Relaxed point defects in Ti8C4N3 (C2/m)

Each is one defect in a periodic cell, named by the atoms that it adds and removes. Nearby atoms may have rearranged, and its site needn't be the most stable one. Unless it was free, the lattice is the bulk crystal's, which may come from another functional.

One N vacancy (C24N17Ti48), relaxed in r2SCAN:
89
Lattice="-4.2677 8.5659 4.2796 -4.2677 -8.5659 4.2796 8.562 4.283 4.2824" pbc="T T T"
C -2.134 -4.283 2.14
N 0.005 -2.139 2.139
Ti 0.066 0.004 2.146
C 2.142 0.002 2.14
Ti 2.134 2.093 2.13
Ti -2.121 2.21 2.127
N 0.008 2.156 2.136
C -2.133 4.283 2.14
Ti -2.147 -2.21 2.153
Ti -2.042 -4.283 4.241
Ti 2.129 0.003 4.225
Ti -2.153 4.283 4.232
Ti 6.399 4.282 4.229
C -4.267 -8.564 4.279
Ti -4.267 -6.528 4.279
C -2.142 -6.401 4.287
C -2.142 -2.166 4.285
Ti 0.02 -2.144 4.277
Ti -4.269 -2.038 4.28
C -4.268 -0.002 4.28
Ti -2.105 0.001 4.333
N 0.007 -0.004 4.282
C -2.132 2.138 4.278
C 2.147 2.141 4.281
Ti 4.288 2.128 4.275
C 6.426 2.145 4.284
Ti 0.007 2.155 4.287
N -4.268 4.283 4.28
C 0.001 4.282 4.277
Ti 2.166 4.28 4.337
N 4.287 4.287 4.28
C -2.131 6.43 4.28
Ti 0.009 6.415 4.29
C 2.147 6.424 4.283
Ti -4.267 6.455 4.28
Ti 4.338 0 6.34
Ti 0.08 -4.281 6.429
C 2.152 -4.281 6.422
Ti -6.389 -2.21 6.406
N -4.26 -2.155 6.416
Ti 2.16 -2.19 6.43
Ti -2.134 -2.093 6.411
N 0.013 -2.141 6.421
N 4.287 -2.128 6.425
Ti -4.2 -0.004 6.427
C -2.126 -0.002 6.42
Ti -0.054 -0.002 6.413
N -4.262 2.138 6.42
Ti -2.128 2.08 6.419
N 0.008 2.141 6.422
N 4.287 2.127 6.426
Ti -6.414 2.21 6.432
Ti 2.161 2.19 6.432
Ti -4.323 4.283 6.408
Ti 0.076 4.281 6.415
C 2.152 4.281 6.422
Ti 4.228 4.279 6.416
N 0.013 6.424 6.421
Ti 2.155 6.364 6.424
N 4.289 6.422 6.423
Ti -2.128 6.485 6.418
Ti -0.049 8.568 6.426
Ti 4.35 8.565 6.433
Ti -4.311 -4.282 6.501
Ti -2.13 -0.003 8.51
Ti 2.13 4.284 8.508
Ti 0.007 -2.139 8.564
C 2.169 -2.117 8.556
Ti -6.371 -0.001 8.613
N -4.261 0.004 8.56
C 0.017 -0.001 8.568
Ti 2.069 0 8.6
Ti -4.245 2.141 8.56
C -2.121 2.141 8.561
Ti 0.004 2.142 8.561
C 2.168 2.118 8.555
C -4.258 4.284 8.553
Ti -2.111 4.286 8.611
N 0.02 4.279 8.561
C -2.12 6.425 8.558
Ti 0.017 6.434 8.552
C 2.158 6.419 8.562
Ti 4.293 6.394 8.562
C 0.025 8.567 8.565
Ti 2.18 8.566 8.61
N -4.249 2.142 10.699
N 0.021 2.145 10.701
Ti -2.113 2.203 10.702
Ti -0.041 4.287 10.694
